Relaxed surfaces of Ga2S3 (Cc)

Miller indices refer to the conventional cell with roughly a = 11.1 Å, b = 6.4 Å, c = 7.0 Å, beta = 121.1°. A slab's termination, or an adsorbate's site, needn't be the most stable one. Unless it was free, the lattice is the bulk crystal's, which may come from another functional.

A (110) slab (12 Ga and 18 S atoms), relaxed in r2SCAN+rVV10 with the first 12 atoms held:
30
Lattice="6.4178 0 0 -3.1382 6.285 0 0 0 29.0755" pbc="T T F"
S 4.618 3.059 11.478
S 0.36 5.798 12.284
S 1.38 2.381 13.199
Ga 3.428 3.139 13.472
S 3.627 5.374 14.069
Ga 1.428 6.066 14.19
S 4.606 1.937 15.052
Ga 0.369 2.699 15.127
S 0.395 4.877 15.898
Ga -1.822 5.531 16.162
S 1.427 1.466 16.792
S 3.587 4.205 17.598
S 0.971 2.582 6.934
S 4.355 3.981 7.903
Ga 0.112 4.164 8.321
S 3.542 0.372 8.701
Ga 1.55 1.532 8.793
Ga 3.445 4.353 9.848
S 1.377 3.446 10.169
S 0.308 0.267 10.471
Ga 4.504 0.817 10.739
Ga 0.292 1.497 18.744
S 4.669 0.516 18.861
S 0.331 3.708 19.375
Ga -1.717 4.595 19.452
S 1.42 0.445 20.405
Ga 1.749 5.012 20.599
Ga 3.541 1.35 20.692
S 3.518 3.608 21.196
S 4.333 0.011 22.303
